Relaxed structures: amorphous Al34Zn29Si20Ge17 oxide

A learned potential made each cell by melting and quenching, and DFT then relaxed it at 0 K.

A cell of the glass, with its volume free (Al14Ge7O63Si8Zn12), relaxed in r2SCAN+rVV10:
104
Lattice="11.0014 0 0 0 11.0014 0 0 0 11.0014" pbc="T T T"
O 0.795 6.944 0.004
O 3.335 7.719 0.092
Zn 7.215 2.256 0.217
Zn 0.099 5.132 0.401
O 6.523 7.171 0.455
Si 7.493 8.493 0.46
O 6.676 9.881 0.605
Al 4.798 6.948 0.829
O 0.589 1.996 1.042
Zn 3.55 4.182 1.025
Al 0.831 0.241 1.184
Zn 8.132 6.069 1.411
Zn 3.054 9.241 1.394
O 8.539 2.481 1.473
O 4.215 2.319 1.615
O 8.475 8.109 1.696
O 2.539 0.082 1.84
O 1.827 4.552 1.785
O 4.726 8.423 2.003
O 10.413 4.401 2.104
O 4.248 5.843 2.183
Zn 1.995 6.382 2.346
Ge 0.724 3.167 2.442
O 10.797 10.492 2.37
O 1.763 8.21 2.474
Ge 3.337 1.386 2.823
Al 9.023 3.473 2.861
O 7.908 4.961 2.888
Al 0.472 9.1 3.209
O 2 2.325 3.458
O 10.456 2.428 3.53
Zn 8.557 8.747 3.463
Si 5.053 8.599 3.571
O 6.41 9.516 3.634
O 10.316 7.891 3.729
Si 4.615 5.792 3.775
O 4.392 0.892 4.099
O 5.498 7.124 4.146
Zn 0.069 0.738 4.173
O 5.517 4.565 4.205
O 3.015 6.045 4.249
O 3.817 9.139 4.399
O 7.374 1.108 4.49
Al 7.285 4.875 4.564
O 1.058 10.107 4.559
O 8.424 3.427 4.698
Ge 6.907 10.512 5.006
O 8.429 9.645 5.208
O 8.659 6.24 5.337
Al 10.216 7.115 5.28
Al 2.511 9.652 5.409
Ge 8.49 1.91 5.606
O 0.539 5.959 5.629
Ge 2.186 6.506 5.732
Ge 4.355 0.801 5.922
O 9.883 0.817 5.861
O 5.705 10.642 6.235
O 1.992 8.179 6.289
O 6.788 4.963 6.353
O 10.351 8.466 6.395
O 2.933 10.979 6.41
Al 9.645 10.102 6.61
O 4.574 2.296 6.693
O 3.351 5.85 6.82
Zn 6.016 3.363 6.991
Ge 8.02 6.028 7.013
O 7.777 2.119 7.209
O 7.582 7.564 7.585
Al 0.69 8.414 7.702
O 8.345 10.427 7.822
O 1.842 3.986 7.918
O 9.145 4.989 7.91
O 0.054 10.111 7.967
Zn 0.134 5.09 8.141
Si 3.092 5.005 8.158
O 10.91 6.958 8.386
O 4.539 4.332 8.462
Al 7.557 8.992 8.535
Al 8.296 1.168 8.714
O 1.285 1.322 8.79
O 1.92 8.476 8.986
O 5.986 9.415 9.143
Si 0.307 0.142 9.231
Al 1.528 2.91 9.346
O 6.861 5.028 9.289
O 2.593 5.916 9.383
O 9.85 0.829 9.545
Al 8.526 4.569 9.522
O 8.436 2.852 9.694
Si 5.468 4.474 9.804
O 7.003 0.75 9.864
O 0.109 3.849 9.894
Zn 10.019 7.356 10.048
Si 2.112 7.329 10.063
O 8.43 8.535 10.088
Si 5.97 10.553 10.266
O 2.91 2.944 10.398
O 5.58 2.959 10.437
O 4.554 0.221 10.642
O 0.77 10.477 10.639
O 9.147 5.656 10.788
Al 4.195 1.888 10.867
O 4.72 5.364 10.895
Zn 9.941 2.355 10.955

A cell of the glass, with its volume free (Al14Ge7O63Si8Zn12), relaxed in r2SCAN+rVV10:
104
Lattice="10.696 0 0 0 10.696 0 0 0 10.696" pbc="T T T"
O 2.334 6.969 0.026
Al 9.243 9.497 0.042
O 8.457 6.273 0.106
O 5.373 7.933 0.081
O 2.066 3.835 0.274
Si 5.705 4.813 0.359
O 10.411 8.238 0.425
O 2.03 1.111 0.467
Zn 8.776 1.829 0.588
O 9.246 3.614 0.563
O 7.631 9.221 0.636
O 9.962 0.292 0.686
O 4.449 5.636 1.013
Al 3.548 10.68 0.986
Si 6.216 8.714 1.225
Ge 8.514 4.977 1.278
O 6.916 1.454 1.437
Al 2.963 4.724 1.443
O 6.776 4.785 1.614
Ge 0.724 0.556 1.759
O 5.17 9.861 1.763
O 4.229 1.27 2.075
Zn 10.079 7.511 2.208
O 2.1 10.113 2.159
O 0.414 2.193 2.365
O 1.956 5.62 2.493
O 6.427 7.738 2.537
O 3.931 3.823 2.631
O 9.342 5.726 2.632
Al 5.924 0.604 2.692
Zn 5.092 6.237 2.851
O 10.629 10.435 3.226
Si 4.027 2.377 3.251
O 0.951 7.768 3.407
O 7.131 10.25 3.506
O 3.485 7.638 3.641
Si 2.148 6.657 3.676
Zn 8.885 0.24 3.793
O 9.034 8.43 3.803
Al 1.352 9.499 3.776
Al 0.968 2.565 3.945
O 5.433 1.884 4.008
O 2.642 2.081 4.04
Al 7.142 8.502 4.017
Zn 8.926 5.201 4.4
O 8.544 1.909 4.671
O 5.062 5.748 4.665
O 2.75 10.152 4.769
O 10.621 3.784 4.907
O 7.416 7.036 4.983
Al 3.858 8.754 5.003
O 2.024 5.838 5.085
Zn 6.743 2.626 5.248
O 7.369 4.508 5.193
O 5.625 9.018 5.248
O 0.629 1.428 5.335
Ge 9.832 8.016 5.33
Si 6.441 5.843 5.478
O 0.602 8.975 5.55
O 10.069 6.301 5.721
Al 2.308 0.885 5.813
Al 9.834 2.267 5.751
Al 0.698 5.106 5.888
O 3.018 8.035 6.339
O 3.212 2.241 6.418
O 8.854 8.948 6.455
O 7.245 0.386 6.739
Ge 5.926 9.976 6.778
O 6.015 6.096 7.027
Zn 3.845 6.411 6.96
Al 1.647 8.909 7.046
O 4.339 10.477 7.119
O 6.469 2.824 7.194
O 1.141 4.148 7.328
O 1.693 0.009 7.397
O 9.398 1.965 7.426
Ge 2.786 3.398 7.584
Al 7.641 1.732 7.82
O 3.894 4.682 7.792
O 6.735 8.94 8.041
Si 8.397 8.852 7.984
Zn 5.942 4.375 8.05
Zn 0.016 0.645 8.303
O 0.962 8.229 8.444
O 8.654 4.688 8.458
O 8.55 7.359 8.562
O 4.192 7.521 8.567
Zn 3.476 0.238 8.753
Zn 10.287 3.777 8.784
Zn 6.1 7.177 8.795
O 2.838 2.284 8.998
O 9.2 9.906 8.959
Si 9.049 5.994 9.302
O 10.662 5.893 9.49
O 7.466 1.624 9.582
O 0.337 2.208 9.562
O 6.198 5.438 9.664
Al 0.811 7.378 9.94
Ge 3.657 7.928 10.143
O 4.75 0.632 10.259
Si 1.798 2.448 10.264
O 3.078 9.582 10.284
Ge 6.019 1.728 10.619
O 5.262 3.305 10.635

A cell of the glass, with its volume free (Al14Ge7O62Si8Zn11), relaxed in r2SCAN+rVV10:
102
Lattice="10.7712 0 0 0 10.7712 0 0 0 10.7712" pbc="T T T"
Al 7.284 3.324 0.064
O 2.876 9.04 0.094
O 7.269 1.696 0.749
O 8.402 4.555 0.743
Ge 4.658 4.943 0.713
Zn 5.629 0.719 0.828
O 2.948 4.255 0.896
O 5.831 3.808 1.225
Si 8.061 6.097 1.182
O 1.446 0.57 1.269
Si 0.129 7.406 1.258
O 1.451 6.426 1.372
O 4.547 6.568 1.395
O 0.11 4 1.482
Al 2.805 10.129 1.452
O 9.496 6.695 1.645
O 9.683 0.936 1.842
O 4.187 0.372 1.941
Ge 1.576 4.782 1.96
Ge 8.129 1.487 2.343
O 0.399 8.571 2.274
O 6.964 6.097 2.428
O 6.133 8.601 2.355
Si 5.626 7.075 2.558
O 6.887 0.276 2.773
Al 0.434 1.062 2.832
O 7.964 2.944 3.223
O 2.793 9.469 3.151
Zn 6.345 3.766 3.366
O 2.145 4.654 3.543
Si 6.588 9.648 3.547
O 2.2 1.297 3.613
Al 3.9 0.368 3.739
Al 1.164 9.109 3.724
O 10.708 2.486 3.792
O 4.799 6.925 3.895
O 0.051 10.44 3.988
O 7.928 9.185 4.286
O 5.199 9.871 4.446
O 5.099 4.2 4.586
Zn 3.774 8.344 4.753
O 4.8 1.527 4.867
Al 9.301 10.07 4.887
O 8.787 0.939 5.232
Si 1.971 4.506 5.16
O 1.511 8.305 5.25
Ge 2.142 1.459 5.381
Ge 10.301 2.813 5.419
O 2.775 3.122 5.642
O 0.441 4.346 5.645
Zn 4.791 5.793 5.595
O 3.052 10.737 5.574
O 2.679 5.782 5.805
Al 4.836 3.035 5.958
Al 4.803 0.255 6.266
O 0.627 1.565 6.313
O 4.816 7.615 6.307
O 9.999 9.232 6.268
O 6.609 2.834 6.501
Ge 7.743 1.483 6.558
O 9.046 3.099 6.567
Si 0.659 8.534 6.643
O 6.542 0.144 6.802
O 4.587 4.446 7.139
O 4.241 1.66 7.344
Zn 7.82 4.164 7.524
O 0.629 7.131 7.489
Zn 10.569 0.242 7.587
Zn 2.473 6.158 7.635
O 4.351 9.84 7.625
O 1.243 9.65 7.678
Si 4.767 8.279 7.752
O 8.733 0.961 7.985
O 6.868 5.734 8.024
O 3.485 7.637 8.544
Al 5.495 4.641 8.58
O 6.155 8.312 8.614
O 9.012 7.647 8.663
Zn 6.54 10.329 8.704
Si 4.014 1.566 8.949
Al 10.52 6.74 8.977
Al 7.388 7.093 8.988
Zn 2.682 9.607 8.958
O 6.638 3.495 9.251
O 2.592 0.814 9.391
O 10.009 5.141 9.41
O 1.933 5.623 9.434
O 3.785 3.089 9.46
O 10.549 0.293 9.706
O 5.223 0.762 9.69
Al 8.878 0.961 9.774
Al 2.387 4.006 9.897
O 4.647 5.525 9.858
Zn 9.412 9.111 9.918
O 0.966 2.932 10.083
O 7.941 10.276 10.097
O 9.03 2.662 10.157
Al 1.155 1.144 10.388
Zn 3.051 7.143 10.443
O 0.085 7.825 10.443
Ge 10.147 3.916 10.618
O 7.381 6.858 10.729

A cell of the glass, with its volume free (Al14Ge7O63Si8Zn12), relaxed in r2SCAN+rVV10:
104
Lattice="10.8708 0 0 0 10.8708 0 0 0 10.8708" pbc="T T T"
O 9.451 7.531 0.02
Zn 0.971 10.365 0.046
Si 6.409 1.658 0.63
O 5.635 3.037 0.589
O 2.732 9.742 0.694
O 10.215 2.993 1.115
O 10.193 10.354 1.078
O 5.563 0.356 1.343
O 10.816 5.708 1.292
O 4.338 5.23 1.412
Si 9.503 6.688 1.407
O 3.005 1.454 1.526
O 7.663 1.575 1.701
O 3.064 7.534 1.715
Zn 9.823 1.336 1.792
O 8.155 5.955 1.873
O 7.825 9.499 1.962
Ge 0.022 4.172 2.133
Si 2.855 9.109 2.171
Zn 5.32 3.669 2.333
Al 4.174 0.796 2.641
O 1.71 3.714 2.6
O 9.844 7.775 2.569
Al 9.566 9.522 2.614
Ge 7.224 0.138 2.712
Al 4.132 6.455 2.676
O 5.631 7.385 2.933
O 1.536 9.089 3.039
O 4.005 9.869 3.02
Al 7.03 6.312 3.15
O 5.248 2.016 3.315
O 8.904 0.31 3.414
O 0.317 1.358 3.592
O 6.092 4.864 3.617
O 10.174 4.548 3.748
Ge 1.746 2.359 3.752
O 2.973 1.176 4.076
Zn 5.533 8.947 4.058
O 3.447 6.166 4.249
O 6.281 10.764 4.175
O 10.41 9.563 4.265
Zn 9.737 6.674 4.358
Si 0.941 8.738 4.52
O 7.876 6.777 4.597
O 0.695 7.135 4.71
Al 10.054 0.472 4.755
Zn 1.795 5.56 4.984
Al 5.467 1.725 5.077
O 1.403 3.468 5.22
Al 10.446 3.658 5.254
Ge 5.87 4.257 5.301
O 6.853 2.823 5.435
O 4.347 3.344 5.413
Zn 3.154 10.584 5.48
O 9.796 2.104 5.621
O 1.805 9.377 5.696
O 4.718 8.552 5.827
Zn 4.067 6.644 6.102
O 4.599 0.667 6.212
O 5.761 5.65 6.334
O 10.232 4.916 6.406
Zn 7.202 7.004 6.396
O 9.665 10.637 6.394
O 9.56 7.661 6.602
Zn 2.964 3.567 6.7
O 7.281 9.095 6.774
O 2.553 5.571 7.008
Al 9.494 1.339 7.184
Al 9.01 9.245 7.22
Ge 5.583 9.159 7.262
Ge 9.65 6.127 7.453
O 7.937 1.338 7.791
O 2.646 1.9 7.782
Al 4.295 1.088 8.038
O 7.999 5.965 7.981
O 5.512 2.312 8.09
O 10.827 1.563 8.202
O 5.638 7.623 8.181
O 4.727 10.214 8.331
Al 1.686 5.493 8.59
Si 1.286 2.227 8.707
Si 6.973 2.185 8.735
O 1.207 3.836 8.67
O 0.094 6.428 8.655
O 9.535 9.17 8.905
O 7.557 3.614 9.188
O 5.018 4.916 9.2
Al 6.802 5.161 9.168
Al 10.565 7.931 9.598
Si 5.939 7.774 9.812
O 4.045 1.025 9.941
O 2.651 6.081 10.03
O 6.917 1.171 10.065
O 1.255 8.478 10.072
O 6.699 9.185 10.09
O 1.527 1.431 10.183
O 6.726 6.491 10.324
O 4.457 8.133 10.41
Zn 4.964 10.206 10.446
O 2.998 3.445 10.608
Ge 4.001 4.861 10.576
Al 2.768 7.813 10.737
Zn 8.457 9.385 10.786
Si 3.011 1.859 10.861

A cell of the glass, with its volume free (Al14Ge7O63Si8Zn12), relaxed in r2SCAN+rVV10:
104
Lattice="10.8266 0 0 0 10.8266 0 0 0 10.8266" pbc="T T T"
O 10.188 2.494 0.044
Si 2.264 5.475 0.04
O 8.438 7.054 0.17
O 0.607 5.102 0.348
O 5.225 1.693 0.399
Si 0.05 9.365 0.574
Al 4.012 2.916 0.749
Ge 6.812 7.502 0.653
Si 8.06 10.255 0.833
O 6.782 9.257 0.95
O 0.848 10.779 0.877
O 2.794 1.468 0.991
O 5.554 4.233 0.954
Zn 10.142 6.673 1.185
O 0.764 8.04 1.178
O 3.133 6.216 1.254
O 9.417 9.439 1.253
Zn 2.843 8.269 1.417
O 8.259 3.736 1.736
Zn 9.376 2.079 1.767
O 8.056 0.646 1.901
Al 4.636 5.461 1.933
O 3.388 3.831 2.068
O 5.99 6.775 2.09
Ge 1.721 0.97 2.347
O 2.452 10.186 2.634
O 0.332 2.036 2.659
Zn 6.448 3.371 2.676
O 9.187 6.208 2.746
O 4.254 8.501 2.916
Si 8.6 4.727 3.099
Al 5.866 7.93 3.489
O 5.051 2.399 3.558
O 7.423 8.697 3.63
O 4.498 5.198 3.73
O 2.558 1.791 3.831
Ge 3.477 3.524 3.777
O 7.191 4.745 3.836
Zn 7.979 10.529 3.766
O 9.723 3.9 3.872
Al 0.465 3.318 3.957
Ge 3.452 9.658 3.995
O 1.844 4.387 4.122
Zn 8.816 7.529 4.243
O 4.819 10.562 4.624
O 1.041 0.075 4.691
O 7.334 1.25 4.65
Ge 5.635 1.305 4.853
O 5.392 7.298 5.037
O 9.464 10.304 5.031
O 10.677 7.78 5.088
O 2.403 8.873 5.158
Si 1.791 1.329 5.312
Si 4.804 5.801 5.264
Al 0.506 9.372 5.328
O 0.699 2.516 5.535
O 3.652 3.505 5.508
O 8.628 6.321 5.776
O 3.31 6.024 5.947
Al 2.169 4.631 6.032
O 5.794 4.944 6.164
Al 10.286 6.54 6.309
O 0.49 5.14 6.37
O 2.853 1.102 6.452
O 5.511 1.888 6.524
Al 7.465 5.258 6.55
Zn 3.252 7.867 6.568
Ge 9.436 0.107 6.652
O 8.417 3.808 6.837
Al 3.857 2.489 6.974
Zn 10.321 3.51 6.998
O 10.766 9.793 7.052
Zn 7.306 2.372 7.237
O 7.83 0.047 7.42
O 9.94 1.535 7.538
O 2.575 3.688 7.52
O 10.196 7.185 7.987
O 1.983 8.488 7.972
O 7.135 6.066 8.12
O 4.486 7.87 8.099
Al 0.309 8.616 8.313
Al 6.055 7.341 8.623
O 7.257 8.635 8.725
O 4.073 2.252 8.779
Si 7.261 10.214 8.815
O 0.495 3.633 8.948
O 5.77 0 8.989
Al 2.23 2.963 9.044
Zn 8.756 6.507 9.091
O 6.916 2.676 9.2
Al 3.128 8.078 9.226
Zn 10.593 1.313 9.332
O 1.713 1.249 9.364
Ge 5.542 1.646 9.54
O 2.373 6.56 9.715
O 10.768 9.425 9.797
O 9.056 4.716 9.977
O 8.184 10.755 10.092
Si 10.458 3.993 10.269
O 5.63 7.033 10.313
O 2.874 3.967 10.45
O 3.005 9.36 10.508
Al 2.327 0.187 10.603
Zn 7.312 3.988 10.672

A cell of the glass, with its volume free (Al12Ge7O59Si8Zn11), relaxed in r2SCAN+rVV10:
97
Lattice="10.6254 0 0 0 10.6254 0 0 0 10.6254" pbc="T T T"
O 2.857 4.061 0.076
O 4.396 10.173 0.185
O 10.177 0.01 0.63
O 6.044 6.1 0.559
O 6.759 0.688 0.864
O 8.903 2.716 0.934
O 6.507 8.685 0.943
Zn 8.37 9.962 0.867
Si 5.713 10.064 1.125
Si 2.348 7.428 1.325
O 1.924 8.985 1.427
Zn 2.9 0.245 1.496
O 3.924 2.061 1.583
Zn 5.898 2.611 1.796
Ge 3.215 3.624 1.754
Si 5.109 6.133 1.888
O 3.871 7.192 1.894
O 1.271 6.401 2.031
O 4.624 4.595 2.179
Zn 0.232 9.61 2.191
O 9.068 8.861 2.363
Ge 8.903 3.334 2.537
O 7.28 4.045 2.742
O 5.242 10.064 2.682
O 10.149 4.476 2.845
O 2.015 4.035 2.931
Si 0.918 5.242 3.127
O 5.86 6.526 3.309
O 2.974 0.536 3.441
O 8.519 6.473 3.568
O 0.31 0.231 3.737
O 5.857 1.852 3.695
Si 8.782 8.04 3.725
O 8.598 2.066 3.786
Al 7.192 5.457 3.911
Zn 5.63 8.425 3.883
Ge 4.621 0.6 4.106
O 1.92 8.551 4.162
Al 1.829 10.285 4.437
O 0.909 6.06 4.529
O 7.512 8.672 4.562
Al 7.077 2.661 4.704
O 10.057 8.227 4.695
Al 9.923 1.223 4.764
Si 0.898 7.623 5.002
O 4.756 9.705 5.072
O -0.001 2.715 5.231
O 7.215 4.349 5.287
O 4.285 1.599 5.662
O 2.18 4.279 5.894
O 1.97 0.044 6.118
O 9.2 0.371 6.103
Al 7.441 8.462 6.337
O 7.275 2.069 6.377
Ge 0.724 3.535 6.549
O 6.356 7.104 6.481
O 1.191 7.906 6.585
Zn 4.96 10.348 6.848
O 6.862 10.064 6.861
Si 7.929 0.7 7.042
Ge 3.249 1.97 7.022
Zn 8.101 3.857 7.077
Al 3.114 4.943 7.18
O 8.889 8.139 7.2
O 9.993 4.436 7.29
O 3.947 6.479 7.277
Al 1.449 9.523 7.27
O 1.592 2.247 7.507
O 4.015 3.474 7.675
Si 5.491 6.673 7.796
O 4.078 0.815 8.188
O 1.91 5.267 8.395
O 2.741 9.132 8.41
O 5.843 5.21 8.496
Zn 2.16 7.263 8.46
O 0.12 10.013 8.461
O 8.101 0.897 8.613
Ge 9.573 8.578 8.708
Zn 9.728 5.77 8.793
O 5.722 7.824 8.918
O 8.149 3.741 9.148
O 0.131 7.386 9.119
O 10.516 2.129 9.334
Al 3.379 10.38 9.418
Zn 4.445 3.692 9.504
O 8.041 6.27 9.734
Ge 0.354 0.592 9.842
O 8.301 8.897 9.844
Zn 7.2 1.898 9.885
Al 6.906 4.906 9.901
Al 9.634 3.366 10.089
Al 1.638 5.204 10.101
Al 6.963 7.635 10.186
O 2.072 0.588 10.259
O 10.618 4.756 10.355
O 6.028 3.358 10.544
O 2.383 6.792 10.457
